Relaxed surfaces of Na3Ti8B18 (R-3m)

Miller indices refer to the conventional cell with roughly a = 3.0 Å, c = 108.9 Å. A slab's termination, or an adsorbate's site, needn't be the most stable one. Unless it was free, the lattice is the bulk crystal's, which may come from another functional.

A (01-12) slab (72 B, 12 Na and 32 Ti atoms), relaxed in r2SCAN+rVV10 with the first 50 atoms held:
116
Lattice="3.0363 0 0 0 36.4077 0 0 0 27.4336" pbc="T T F"
B 0 36.07 11.528
B 0 2.868 11.683
Na 1.518 21.194 11.689
B 0 6.073 11.837
Ti 1.518 24.81 11.863
B 0 9.28 11.992
Ti 1.518 28.01 12.017
B 0 12.446 12.144
Ti 1.518 31.221 12.172
Ti 1.518 34.424 12.326
Na 0 17.824 12.404
Ti 1.518 1.224 12.481
Ti 1.518 4.427 12.635
B 0 23.202 12.663
Ti 1.518 7.638 12.79
B 0 26.368 12.815
Ti 1.518 10.838 12.944
B 0 29.575 12.97
Na 1.518 14.454 13.119
B 0 32.78 13.125
B 0 35.986 13.279
B 0 2.784 13.434
B 1.518 23.16 13.538
B 0 5.989 13.588
B 0 9.196 13.743
B 1.518 26.326 13.691
B 1.518 29.532 13.845
B 0 12.361 13.895
B 1.518 32.737 14
B 1.518 35.943 14.155
B 1.518 2.741 14.309
Na 0 21.067 14.315
B 1.518 5.946 14.464
Ti 0 24.684 14.489
B 1.518 9.153 14.618
Ti 0 27.884 14.644
B 1.518 12.319 14.771
Ti 0 31.094 14.798
Na 1.518 17.697 15.03
Ti 0 34.297 14.953
Ti 0 1.098 15.107
Ti 0 4.301 15.262
B 1.518 23.076 15.289
Ti 0 7.511 15.416
B 1.518 26.242 15.442
Ti 0 10.711 15.571
B 1.518 29.448 15.596
Na 0 14.328 15.745
B 1.518 32.654 15.751
B 1.518 35.859 15.906
B 0 23.449 7.704
B 0 29.791 7.989
B 0 33.051 8.145
B 1.518 23.483 8.162
B 1.518 29.713 8.52
B 0 6.193 8.613
B 1.518 33.083 8.683
B 0 9.446 8.76
Na 0 21.184 8.759
B 1.518 6.11 9.145
Na 1.518 17.722 9.184
B 1.518 9.475 9.289
Ti 0 24.968 9.356
Ti 0 28.114 9.475
Ti 0 31.351 9.559
Ti 0 34.58 9.774
Ti 0 1.341 10.012
Na 0 14.245 9.965
B 1.518 23.315 10.017
Ti 0 4.52 10.085
Ti 0 7.751 10.183
B 1.518 26.506 10.2
B 1.518 29.688 10.33
Ti 0 11.012 10.403
B 1.518 32.934 10.49
B 1.518 36.139 10.65
B 1.518 2.882 10.802
B 0 23.263 10.893
B 1.518 6.088 10.954
B 1.518 9.335 11.103
B 0 26.447 11.067
B 0 29.652 11.209
B 1.518 12.409 11.302
B 0 32.876 11.363
B 1.518 2.667 16.071
B 0 23.118 16.137
B 1.518 5.866 16.217
B 0 26.209 16.327
B 1.518 9.066 16.367
B 1.518 12.254 16.54
B 0 29.433 16.485
B 0 32.585 16.629
B 0 35.797 16.785
B 0 2.638 16.946
Ti 1.518 24.538 17.036
B 0 5.845 17.097
Ti 1.518 27.77 17.196
B 0 8.985 17.252
Ti 1.518 30.976 17.269
B 0 12.199 17.415
Na 1.518 21.299 17.476
Ti 1.518 34.15 17.499
Ti 1.518 0.972 17.719
Ti 1.518 4.208 17.816
Ti 1.518 7.385 17.888
Ti 1.518 10.549 18.077
B 0 26.131 18.14
Na 0 17.801 18.251
B 0 35.644 18.592
Na 1.518 14.335 18.676
B 1.518 26.103 18.658
B 0 2.614 18.76
B 1.518 35.676 19.131
B 1.518 2.528 19.292
B 0 12.029 19.271
B 1.518 12.069 19.728

A (0 1 -1 14) slab (90 B, 15 Na and 40 Ti atoms), relaxed in r2SCAN+rVV10 with the first 51 atoms held:
145
Lattice="3.0363 0 0 0 38.38 0 0 0 27.2289" pbc="T T F"
Na 0 14.22 11.358
B 0 19.729 11.367
B 0 36.615 11.514
Ti 0 31.495 11.636
B 0 26.371 11.758
B 0 4.84 11.893
B 1.518 29.693 11.954
Ti 1.518 24.572 12.076
Ti 1.518 3.075 12.222
B 1.518 19.448 12.197
B 1.518 36.334 12.345
B 0 22.771 12.393
B 0 1.277 12.541
Ti 0 17.65 12.515
Ti 0 34.533 12.662
B 1.518 15.885 12.845
B 0 29.412 12.784
B 1.518 32.734 12.98
Ti 1.518 27.611 13.101
B 1.518 22.49 13.223
B 1.518 0.996 13.371
Na 1.518 6.505 13.38
B 0 25.811 13.419
Ti 0 20.686 13.54
B 0 4.28 13.554
Na 0 9.942 13.614
B 0 15.605 13.675
Ti 0 37.578 13.689
Na 1.518 13.379 13.849
B 0 32.453 13.81
B 1.518 18.888 13.858
B 1.518 35.774 14.006
Ti 1.518 30.654 14.128
B 1.518 25.531 14.249
B 1.518 4 14.384
B 0 28.852 14.445
Ti 0 23.732 14.567
Ti 0 2.234 14.714
B 0 18.608 14.688
B 0 35.494 14.836
B 1.518 21.93 14.884
B 1.518 0.436 15.032
Ti 1.518 16.81 15.007
Ti 1.518 33.692 15.153
B 0 15.044 15.336
B 1.518 28.572 15.275
B 0 31.893 15.471
Ti 0 26.77 15.592
B 0 21.649 15.715
B 0 0.156 15.862
Na 0 5.665 15.871
Na 0 11.63 7.386
Ti 0 19.286 7.645
B 0 24.343 7.662
B 0 2.769 7.8
Ti 0 36.097 7.805
Na 1.518 8.016 7.853
B 1.518 17.758 7.938
B 0 30.959 7.879
B 1.518 34.514 8.06
B 1.518 24.156 8.157
Ti 1.518 29.327 8.157
B 1.518 2.606 8.294
Na 1.518 15.152 8.514
B 0 27.604 8.513
Ti 0 22.332 8.63
B 0 17.341 8.669
B 0 34.084 8.733
Ti 0 0.788 8.78
B 0 6.005 8.926
B 1.518 20.567 8.876
B 1.518 37.399 9.007
Ti 1.518 32.278 9.088
B 1.518 27.251 9.205
B 1.518 5.759 9.352
B 0 30.513 9.511
Ti 0 25.453 9.584
B 0 20.284 9.7
Ti 0 3.88 9.752
B 0 37.131 9.843
B 1.518 23.626 9.888
B 1.518 2.086 10.031
Ti 1.518 18.5 10.067
Ti 1.518 35.356 10.211
B 0 16.692 10.319
B 1.518 30.244 10.321
Na 1.518 10.98 10.505
B 0 33.536 10.454
B 0 23.335 10.72
Ti 0 28.458 10.659
B 0 1.816 10.868
Na 0 7.586 10.877
B 1.518 26.669 10.923
B 1.518 5.158 11.073
Ti 1.518 21.526 11.052
Ti 1.518 0.02 11.197
B 1.518 16.418 11.163
B 1.518 33.275 11.294
B 1.518 24.989 15.935
Ti 1.518 19.865 16.031
B 1.518 3.467 16.066
B 1.518 14.727 16.156
Ti 1.518 36.739 16.177
B 1.518 31.595 16.306
Na 0 12.299 16.352
B 0 18.069 16.36
B 0 34.93 16.508
Ti 0 29.807 16.57
Na 1.518 8.905 16.723
B 0 24.728 16.775
B 0 3.193 16.91
B 1.518 28.021 16.908
Ti 1.518 22.909 17.018
Ti 1.518 1.384 17.162
B 1.518 17.798 17.198
B 1.518 34.638 17.341
B 0 21.134 17.386
Ti 0 16.005 17.477
B 0 37.98 17.529
Ti 0 32.812 17.645
B 0 27.752 17.718
B 1.518 14.126 17.877
B 1.518 31.014 18.024
Ti 1.518 25.987 18.141
B 1.518 20.865 18.222
B 0 13.879 18.303
Ti 0 19.096 18.449
B 1.518 37.698 18.353
B 0 24.181 18.495
B 0 2.543 18.56
Ti 0 35.932 18.599
Na 1.518 4.733 18.715
B 0 30.66 18.716
B 1.518 17.279 18.935
Ti 1.518 28.938 19.072
B 1.518 34.109 19.072
B 1.518 23.751 19.169
B 1.518 2.126 19.291
B 0 27.305 19.35
Na 1.518 11.869 19.376
B 0 17.116 19.429
Ti 0 22.168 19.424
Ti 0 0.599 19.584
B 0 33.922 19.566
Na 0 8.254 19.843

A (01-15) slab (72 B, 12 Na and 32 Ti atoms), relaxed in r2SCAN+rVV10 with the first 58 atoms held:
116
Lattice="3.0363 0 0 1.5181 36.6286 0 0 0 28.4317" pbc="T T F"
Ti 3.036 6.711 11.642
B 1.518 28.788 11.654
B 1.518 1.823 11.936
Ti 3.036 23.906 11.949
Ti 3.036 9.892 12.025
Na 1.518 16.899 11.987
B 1.518 31.974 12.038
B 1.518 5.009 12.32
Ti 3.036 27.087 12.332
B 1.518 35.16 12.422
Na 3.036 13.486 12.459
B 1.518 22.245 12.631
B 1.518 8.196 12.704
Ti 3.036 30.278 12.716
B 3.036 1.718 12.806
B 1.518 25.391 13.01
B 1.518 11.343 13.083
Ti 3.036 33.461 13.1
B 3.036 4.904 13.19
B 1.518 28.579 13.395
Ti 1.518 0.021 13.484
B 3.036 22.14 13.501
B 3.036 8.091 13.574
B 1.518 31.765 13.778
Ti 1.518 3.205 13.868
B 3.036 25.286 13.881
B 3.036 11.238 13.953
Na 1.518 19.996 14.126
B 1.518 34.951 14.162
Ti 1.518 6.396 14.253
B 3.036 28.473 14.265
B 3.036 1.509 14.546
Ti 1.518 9.577 14.636
Na 3.036 16.584 14.598
Ti 1.518 23.591 14.559
B 3.036 31.659 14.649
B 3.036 4.695 14.93
Ti 1.518 26.772 14.942
B 3.036 34.846 15.033
Na 1.518 13.171 15.069
B 3.036 21.93 15.242
B 3.036 7.882 15.314
Ti 1.518 29.963 15.327
B 1.518 1.403 15.417
B 3.036 25.077 15.621
B 3.036 11.028 15.694
Ti 1.518 33.147 15.711
B 1.518 4.589 15.801
B 3.036 28.264 16.005
B 1.518 21.825 16.112
Ti 1.518 36.335 16.095
B 1.518 7.777 16.185
B 3.036 31.45 16.389
Ti 3.036 2.89 16.479
B 1.518 24.971 16.491
B 1.518 10.923 16.564
Na 3.036 19.682 16.737
B 3.036 34.636 16.773
B 1.518 22.875 7.698
B 3.036 22.876 8.156
Na 1.518 20.514 8.498
Na 3.036 17.041 8.767
B 1.518 32.36 8.847
Na 1.518 13.54 9.394
B 3.036 32.297 9.374
Ti 1.518 24.261 9.459
Ti 1.518 27.394 9.876
B 3.036 22.567 9.994
Ti 1.518 30.593 10.177
B 3.036 8.463 10.333
B 3.036 25.754 10.399
Ti 1.518 33.765 10.557
B 3.036 11.734 10.742
B 3.036 28.88 10.772
B 1.518 8.368 10.875
B 1.518 22.445 10.865
Ti 3.036 0.335 11.019
B 1.518 11.594 11.248
B 3.036 32.083 11.168
B 1.518 25.608 11.274
Ti 3.036 3.496 11.4
Na 3.036 20.291 11.395
B 3.036 35.296 11.542
Ti 3.036 6.093 16.842
B 1.518 28.18 16.886
Ti 3.036 23.197 17.08
B 1.518 1.196 17.171
Ti 3.036 9.234 17.192
B 1.518 31.345 17.247
B 1.518 4.404 17.548
Ti 3.036 26.466 17.531
B 1.518 34.511 17.646
Na 1.518 16.259 17.765
B 1.518 7.577 17.926
Ti 3.036 29.684 17.854
B 3.036 1.091 18.044
Na 3.036 12.798 18.039
Ti 3.036 32.813 18.228
B 1.518 10.651 18.319
B 1.518 24.676 18.293
B 3.036 4.307 18.419
B 1.518 28.024 18.688
Ti 3.036 36.001 18.68
B 3.036 7.471 18.788
B 3.036 24.662 18.819
Ti 1.518 2.615 19.07
B 3.036 10.398 19.123
B 3.036 27.904 19.21
Ti 1.518 5.811 19.395
B 1.518 34.227 19.435
Ti 1.518 8.969 19.732
B 3.036 0.878 19.837
B 3.036 34.206 19.971
B 3.036 4.154 20.224
B 1.518 0.813 20.383
B 1.518 4.054 20.753

A (10-11) slab (72 B, 12 Na and 32 Ti atoms), relaxed in r2SCAN+rVV10 with the first 47 atoms held:
116
Lattice="3.0363 0 0 -1.5181 36.376 0 0 0 26.6751" pbc="T T F"
B 1.518 33.209 11.224
B 1.518 30.002 11.302
B 1.518 26.792 11.379
B 1.518 23.624 11.455
Na 1.518 14.91 11.665
Ti 1.518 8.088 11.83
Ti 1.518 11.291 11.753
Ti 1.518 4.875 11.907
Ti 1.518 1.669 11.985
Ti 0 31.628 12.139
Ti 0 34.834 12.062
Ti 0 28.415 12.217
Ti 0 25.212 12.294
Na 0 21.592 12.381
B 0 12.879 12.591
B 0 6.501 12.745
B 0 9.711 12.667
B 0 3.293 12.822
B 0 0.085 12.899
B 1.518 33.252 12.977
B 1.518 26.835 13.131
B 1.518 30.044 13.054
B 1.518 23.666 13.208
Na 1.518 18.283 13.338
B 1.518 9.731 13.544
B 1.518 12.9 13.467
B 1.518 6.522 13.621
B 1.518 3.314 13.698
B 1.518 0.105 13.776
B 0 30.065 13.93
B 0 33.273 13.853
B 0 26.856 14.008
B 0 23.687 14.084
Na 0 14.974 14.294
Ti 0 11.354 14.381
Ti 0 4.938 14.536
Ti 0 8.151 14.459
Ti 0 1.732 14.613
Ti 1.518 34.897 14.691
Ti 1.518 28.478 14.845
Ti 1.518 31.692 14.768
Ti 1.518 25.275 14.923
Na 1.518 21.656 15.01
B 1.518 12.942 15.22
B 1.518 9.774 15.296
B 1.518 6.564 15.373
B 1.518 3.357 15.451
Na 1.518 17.706 7.084
B 0 6.37 7.747
B 0 9.633 7.68
B 0 3.113 7.843
B 1.518 9.686 8.203
B 1.518 6.384 8.296
B 1.518 23.554 8.257
B 1.518 3.08 8.378
Na 0 14.455 8.481
B 0 23.63 8.707
Ti 0 8.041 9.223
Ti 0 11.304 9.207
Ti 0 4.776 9.3
Ti 0 1.554 9.432
Na 1.518 21.334 9.399
Ti 1.518 31.567 9.639
Ti 1.518 34.751 9.573
Ti 1.518 28.38 9.728
Ti 1.518 25.198 9.78
B 1.518 9.671 10.019
B 1.518 12.759 9.999
B 1.518 6.429 10.098
B 1.518 3.191 10.186
Na 0 18.01 10.212
B 0 33.177 10.331
B 0 36.348 10.264
B 0 29.992 10.406
B 0 26.826 10.49
B 0 23.604 10.568
B 0 12.867 10.829
B 0 9.688 10.903
B 0 6.456 10.979
B 0 0.027 11.144
B 0 3.23 11.062
B 1.518 0.17 15.534
B 0 33.325 15.615
B 0 30.101 15.693
B 0 23.699 15.842
B 0 26.873 15.771
B 0 12.959 16.106
B 0 9.743 16.186
B 0 3.42 16.332
B 0 6.584 16.265
B 0 0.21 16.411
B 1.518 33.347 16.495
B 1.518 30.128 16.575
Na 0 18.639 16.676
B 1.518 23.8 16.673
B 1.518 26.888 16.655
Ti 1.518 8.188 16.948
Ti 1.518 11.369 16.895
Ti 1.518 5.016 17.023
Ti 1.518 1.843 17.165
Na 1.518 15.172 17.181
Ti 0 35.003 17.292
Ti 0 28.512 17.446
Ti 0 31.759 17.364
Ti 0 25.258 17.467
B 0 12.936 17.969
Na 0 22.098 18.135
B 0 0.32 18.219
B 1.518 33.396 18.299
B 1.518 13.014 18.423
B 1.518 30.168 18.375
B 1.518 26.874 18.47
B 1.518 0.28 18.755
B 0 33.423 18.85
B 0 30.171 18.924
B 0 26.927 18.994

A (10-14) slab (72 B, 12 Na and 32 Ti atoms), relaxed in r2SCAN+rVV10 with the first 54 atoms held:
116
Lattice="3.0363 0 0 0 36.5341 0 0 0 28.0099" pbc="T T F"
Ti 1.518 10.927 11.619
B 1.518 29.725 11.567
B 0 36.197 11.824
Ti 1.518 7.737 11.926
B 1.518 26.529 11.875
B 0 33.003 12.132
Ti 1.518 4.538 12.234
B 1.518 23.374 12.18
B 0 12.571 12.341
B 0 29.809 12.44
Ti 1.518 1.346 12.542
B 0 9.416 12.645
Na 1.518 18.015 12.696
B 0 26.613 12.748
Ti 1.518 34.683 12.85
B 0 6.221 12.953
B 0 23.459 13.052
B 1.518 12.655 13.213
Ti 1.518 31.491 13.158
B 0 3.027 13.261
B 1.518 9.5 13.517
Ti 1.518 28.292 13.467
B 0 36.366 13.569
B 1.518 6.304 13.825
Ti 1.518 25.103 13.774
Na 0 14.783 13.888
B 0 33.171 13.877
B 1.518 3.11 14.133
Na 1.518 21.499 14.121
Ti 0 11.179 14.236
B 0 29.977 14.185
B 1.518 36.45 14.441
Ti 0 7.99 14.543
B 0 26.782 14.493
B 1.518 33.255 14.749
B 0 23.627 14.797
Ti 0 4.79 14.852
B 1.518 12.823 14.958
B 1.518 30.061 15.057
Ti 0 1.598 15.16
B 1.518 9.669 15.262
Na 0 18.267 15.314
B 1.518 26.865 15.365
Ti 0 34.936 15.468
B 1.518 6.473 15.57
B 1.518 23.711 15.669
B 0 12.907 15.83
Ti 0 31.744 15.775
B 1.518 3.279 15.878
B 0 9.752 16.135
Ti 0 28.544 16.084
B 1.518 0.084 16.186
B 0 6.557 16.443
Ti 0 25.355 16.391
B 0 8.91 7.688
Na 0 13.776 8.114
B 1.518 8.952 8.208
Ti 0 10.682 9.067
Ti 0 7.471 9.38
Na 0 17.468 9.365
B 1.518 12.228 9.74
Ti 0 4.272 9.754
B 0 23.15 9.868
B 1.518 9.142 10.014
Ti 0 1.102 10.052
B 1.518 5.921 10.318
B 1.518 23.26 10.315
Ti 0 34.442 10.362
B 1.518 2.758 10.627
B 0 12.4 10.561
Ti 0 31.245 10.672
B 0 9.242 10.893
B 1.518 36.107 10.931
Ti 0 28.064 10.992
Na 1.518 14.532 11.1
B 0 6.041 11.193
Na 0 21.024 11.173
B 1.518 32.916 11.236
Ti 0 24.897 11.27
B 0 2.855 11.514
B 1.518 33.42 16.498
Ti 1.518 11.382 16.738
B 0 3.367 16.758
Na 1.518 15.253 16.834
B 1.518 30.219 16.811
Na 0 21.72 16.888
B 0 0.171 17.065
Ti 1.518 8.256 17.067
B 1.518 27.01 17.123
Ti 1.518 5.066 17.436
B 1.518 23.85 17.427
B 0 33.505 17.375
Ti 1.518 1.852 17.733
B 0 13.022 17.694
B 0 30.306 17.689
B 0 27.089 18.003
Ti 1.518 35.184 18.04
B 1.518 13.127 18.142
B 0 6.814 18.236
B 0 24.013 18.248
Ti 1.518 31.982 18.355
B 0 3.545 18.555
Na 1.518 18.791 18.644
Ti 1.518 28.761 18.676
B 1.518 6.824 18.773
B 0 0.345 18.86
Ti 1.518 25.525 18.933
B 1.518 3.604 19.105
B 0 33.677 19.171
B 1.518 0.395 19.411
B 0 30.476 19.482
B 1.518 33.736 19.72
B 0 27.205 19.815
Na 1.518 22.451 19.878
B 1.518 30.522 20.031
B 1.518 27.297 20.336

A (10-17) slab (72 B, 12 Na and 32 Ti atoms), relaxed in r2SCAN+rVV10 with the first 67 atoms held:
116
Lattice="3.0363 0 0 -1.5181 36.8794 0 0 0 29.2594" pbc="T T F"
B 0 35.276 11.605
B 0 1.706 11.935
Ti 1.518 6.602 11.998
Na 1.518 16.909 12.037
B 0 22.364 12.005
B 0 11.453 12.068
Ti 1.518 27.215 12.076
B 0 32.111 12.139
Ti 1.518 3.433 12.533
B 1.518 35.421 12.469
B 0 8.328 12.596
Ti 1.518 24.055 12.609
B 0 28.947 12.672
B 1.518 11.599 12.933
B 1.518 32.256 13.003
Ti 1.518 0.271 13.066
B 0 5.163 13.13
Na 1.518 20.485 13.211
B 0 25.781 13.207
B 1.518 8.474 13.46
Na 0 13.769 13.455
B 1.518 29.092 13.537
Ti 0 33.984 13.6
B 0 1.998 13.664
B 0 22.656 13.734
B 1.518 5.308 13.994
Ti 0 10.199 14.058
B 1.518 25.927 14.071
Ti 0 30.821 14.134
B 1.518 35.713 14.198
B 1.518 2.144 14.528
Ti 0 7.04 14.591
Na 0 17.346 14.63
B 1.518 22.802 14.598
B 1.518 11.891 14.661
Ti 0 27.652 14.669
B 1.518 32.548 14.731
Ti 0 3.871 15.125
B 0 35.859 15.062
B 1.518 8.766 15.188
Ti 0 24.493 15.202
B 1.518 29.384 15.265
B 0 12.036 15.526
B 0 32.694 15.596
Ti 0 0.709 15.659
B 1.518 5.6 15.723
Na 0 20.923 15.804
B 1.518 26.219 15.799
Na 1.518 14.207 16.048
B 0 8.911 16.053
B 0 29.53 16.13
Ti 1.518 34.421 16.193
B 1.518 2.436 16.256
B 1.518 23.093 16.327
B 0 5.745 16.587
Ti 1.518 10.637 16.651
B 0 26.364 16.664
Ti 1.518 31.259 16.727
B 0 36.151 16.79
B 0 2.581 17.121
Ti 1.518 7.477 17.184
Na 1.518 17.784 17.223
B 0 23.239 17.191
B 0 12.328 17.254
Ti 1.518 28.09 17.261
B 0 32.986 17.324
B 1.518 36.296 17.655
B 0 7.473 7.693
Na 0 12.366 7.781
B 1.518 7.557 8.208
Na 0 16.258 8.743
Ti 0 9.341 8.945
B 1.518 34.891 9.3
Ti 0 6.162 9.48
B 1.518 10.927 9.51
B 0 34.977 9.821
B 1.518 7.875 9.995
Ti 0 3.016 10.09
Na 0 20.265 10.166
B 0 11.159 10.313
B 1.518 4.69 10.527
Ti 1.518 36.717 10.544
Na 1.518 13.338 10.685
B 0 8.033 10.864
B 1.518 1.577 11.058
Ti 1.518 33.567 11.075
B 0 4.863 11.391
Ti 1.518 9.757 11.488
B 1.518 22.122 11.454
Ti 1.518 30.39 11.683
Ti 1.518 4.304 17.697
Ti 1.518 24.936 17.743
B 1.518 12.517 17.757
B 0 29.823 17.869
Ti 1.518 1.109 18.167
B 1.518 33.154 18.189
B 0 6.101 18.382
B 0 26.64 18.402
Na 1.518 21.39 18.688
B 1.518 29.971 18.736
Ti 0 34.877 18.693
B 0 2.803 18.923
B 1.518 6.123 18.934
B 0 23.549 18.923
B 1.518 26.77 19.278
Ti 0 31.715 19.292
B 1.518 2.954 19.443
B 1.518 23.813 19.695
Ti 0 28.509 19.827
B 1.518 33.521 19.964
Ti 0 25.265 20.327
B 1.518 30.269 20.514
B 0 33.564 20.499
B 1.518 27.019 21.085
B 0 30.36 21.059
B 0 27.169 21.588

A (1 0 -1 19) slab (90 B, 15 Na and 40 Ti atoms), relaxed in r2SCAN+rVV10 with the first 53 atoms held:
145
Lattice="3.0363 0 0 -1.5181 39.9973 0 0 0 26.9844" pbc="T T F"
Na 1.518 6.788 11.308
Ti 1.518 31.968 11.346
B 1.518 23.21 11.5
B 0 33.789 11.475
Ti 0 25.035 11.628
B 0 16.28 11.782
B 1.518 26.858 11.757
Ti 1.518 18.105 11.91
B 1.518 9.385 12.047
B 0 19.927 12.039
Ti 0 11.174 12.191
B 1.518 12.996 12.321
B 1.518 34.154 12.272
Ti 0 35.976 12.402
B 1.518 37.766 12.547
B 0 27.223 12.554
Ti 1.518 29.046 12.684
B 1.518 20.292 12.836
B 0 30.871 12.812
Ti 0 22.115 12.965
B 0 13.361 13.118
B 1.518 23.94 13.094
Ti 1.518 15.182 13.248
Na 0 0.365 13.286
B 0 38.131 13.343
B 0 17.01 13.375
Na 0 4.124 13.492
B 1.518 10.114 13.641
B 1.518 31.235 13.609
Na 0 7.883 13.699
Ti 0 33.063 13.736
B 0 24.305 13.891
B 1.518 34.884 13.866
Ti 1.518 26.13 14.019
B 0 27.953 14.148
B 1.518 17.374 14.172
Ti 0 19.199 14.301
B 0 10.479 14.438
B 1.518 21.022 14.43
Ti 1.518 12.269 14.582
B 0 14.091 14.712
B 0 35.249 14.663
Ti 1.518 37.07 14.793
B 1.518 28.318 14.945
B 0 38.86 14.937
Ti 0 30.14 15.074
B 0 21.387 15.227
B 1.518 31.965 15.203
Ti 1.518 23.21 15.356
B 1.518 14.456 15.509
B 0 25.035 15.484
Ti 0 16.277 15.639
Na 1.518 1.46 15.676
Ti 0 9.13 7.494
Na -0.025 1.846 7.556
B 1.518 10.777 7.628
B 0 25.161 7.842
Ti 1.518 26.822 7.936
B 1.518 35.794 8.008
Na 0 5.886 8.133
B 1.518 18.222 8.128
B 0 28.565 8.113
Na 1.52 38.283 8.117
Ti 0 19.884 8.219
B 0 11.238 8.262
B 1.518 21.593 8.395
B 0 35.95 8.444
Ti 1.518 13.056 8.522
B 0 14.703 8.67
B 1.518 29.04 8.721
B 1.518 8.11 8.783
B 0 22.096 8.999
Ti 0 30.885 8.997
Ti 1.518 23.965 9.173
B 1.518 32.564 9.153
B 1.518 15.204 9.287
B 0 25.781 9.412
Ti 0 17.046 9.466
B 0 8.338 9.605
B 1.518 18.854 9.696
B 0 33.023 9.816
Ti 1.518 10.122 9.857
B 0 11.95 9.919
Ti 1.518 34.839 10.044
B 0 36.698 10.122
B 1.518 26.136 10.187
Ti 0 27.956 10.336
B 1.518 29.781 10.392
Na 1.508 2.999 10.523
B 0 19.215 10.47
Ti 1.518 21.034 10.619
B 1.518 12.296 10.724
B 0 22.859 10.667
Na 0 39.266 10.794
Ti 0 14.108 10.902
B 1.518 37.042 10.923
B 1.518 15.934 10.957
B 0 30.146 11.201
B 0 9.011 11.251
B 1.518 39.234 15.734
B 1.518 18.099 15.783
B 0 32.311 16.027
B 0 11.203 16.061
Ti 1.518 34.137 16.083
Na 1.518 8.979 16.191
B 1.518 25.386 16.318
B 0 35.949 16.261
Ti 0 27.211 16.366
Na 1.528 5.249 16.462
B 1.518 29.03 16.514
B 0 18.463 16.592
Ti 1.518 20.289 16.649
B 0 22.109 16.797
B 1.518 11.547 16.862
Ti 0 13.406 16.94
B 1.518 36.295 17.065
Ti 0 38.123 17.128
B 1.518 15.222 17.168
B 0 29.391 17.288
B 1.518 39.907 17.379
Ti 1.518 31.199 17.518
B 1.518 22.464 17.572
B 0 33.041 17.697
B 0 15.681 17.831
Ti 0 24.28 17.812
Ti 1.518 17.36 17.988
B 1.518 26.149 17.985
B 1.518 0.137 18.202
B 0 19.205 18.264
B 1.518 33.542 18.315
B 1.518 12.295 18.54
Ti 0 35.189 18.462
B 0 26.652 18.589
B 1.518 37.007 18.723
Ti 1.518 28.361 18.765
Na 0 2.362 18.851
Na -0.002 9.962 18.868
B 1.518 19.68 18.871
B 0 30.023 18.856
B 0 12.451 18.977
Ti 0 21.423 19.048
B 1.518 23.084 19.142
Na 0.025 6.402 19.429
B 0 37.468 19.356
Ti 1.518 39.115 19.491

A (01-18) slab (72 B, 12 Na and 32 Ti atoms), relaxed in r2SCAN+rVV10 with the first 51 atoms held:
116
Lattice="3.0363 0 0 0 37.0353 0 0 0 27.6285" pbc="T T F"
B 1.518 2.154 11.612
Ti 0 7.045 11.663
B 0 26.087 11.764
Ti 1.518 30.978 11.814
Na 0 17.474 11.888
B 0 35.872 11.865
B 1.518 22.768 12.016
Na 1.518 14.037 12.118
B 1.518 5.306 12.22
Na 0 10.6 12.348
B 0 29.238 12.371
Ti 1.518 34.132 12.422
B 0 1.987 12.473
Ti 0 21.029 12.574
B 1.518 25.92 12.624
B 1.518 8.418 12.82
Ti 1.518 0.245 13.029
B 0 32.389 12.979
B 0 5.14 13.081
B 1.518 19.324 13.138
Ti 0 24.175 13.18
B 1.518 29.071 13.232
Ti 1.518 3.401 13.638
B 0 35.54 13.587
B 0 8.252 13.681
B 1.518 22.437 13.738
Ti 0 27.331 13.789
B 1.518 32.223 13.839
B 0 19.158 13.998
B 0 1.656 14.194
Ti 1.518 6.547 14.245
B 1.518 25.589 14.346
Ti 0 30.48 14.396
B 1.518 35.374 14.447
Na 1.518 16.976 14.47
B 0 22.27 14.598
Na 0 13.539 14.7
B 0 4.808 14.802
Na 1.518 10.102 14.93
B 1.518 28.74 14.953
Ti 0 33.634 15.004
B 1.518 1.49 15.055
Ti 1.518 20.531 15.156
B 0 25.423 15.206
B 0 7.92 15.402
B 1.518 31.891 15.561
Ti 0 36.782 15.611
B 1.518 4.642 15.662
B 0 18.826 15.72
Ti 1.518 23.678 15.762
B 0 28.573 15.814
Ti 0 22.048 7.524
B 1.518 20.57 8.021
Ti 0 25.189 8.15
B 1.518 23.501 8.578
Ti 0 28.312 8.75
B 0 20.245 8.8
Na 0 14.471 8.905
Na 1.518 18.07 8.925
B 1.518 26.617 9.168
Na 1.518 10.891 9.301
B 0 23.298 9.437
Ti 0 31.456 9.356
B 1.518 29.746 9.767
B 0 5.688 9.893
Ti 1.518 21.579 10.033
B 0 26.428 10.041
Ti 0 34.608 9.967
B 1.518 5.576 10.417
B 1.518 32.892 10.373
B 0 8.974 10.51
B 0 19.809 10.52
Ti 0 0.71 10.587
Ti 1.518 24.694 10.61
B 0 29.572 10.645
B 1.518 8.793 11.003
B 1.518 36.037 10.987
Ti 0 3.86 11.137
B 0 22.961 11.175
Ti 1.518 27.837 11.215
B 0 32.722 11.252
B 1.518 19.644 11.396
Ti 0 2.922 16.198
B 1.518 35.055 16.179
B 1.518 7.786 16.279
B 1.518 18.598 16.254
Ti 1.518 26.842 16.328
B 0 21.915 16.405
B 0 31.731 16.43
B 1.518 1.189 16.783
Ti 0 6.034 16.77
Ti 1.518 29.996 16.931
B 1.518 21.849 16.959
B 0 25.097 16.987
B 0 34.89 17.044
B 1.518 4.329 17.386
Na 0 16.745 17.498
B 1.518 24.988 17.538
Ti 1.518 33.158 17.549
B 0 1.033 17.645
B 0 28.238 17.589
Na 0 9.554 17.869
Na 1.518 13.153 17.912
B 1.518 7.379 17.999
B 1.518 28.133 18.133
B 0 4.162 18.237
B 0 31.391 18.201
Ti 1.518 36.342 18.174
Ti 1.518 2.465 18.726
B 1.518 31.28 18.741
B 0 7.065 18.78
B 0 34.556 18.817
Ti 1.518 5.596 19.283
B 0 0.757 19.435
B 1.518 34.461 19.358
B 1.518 0.618 19.955
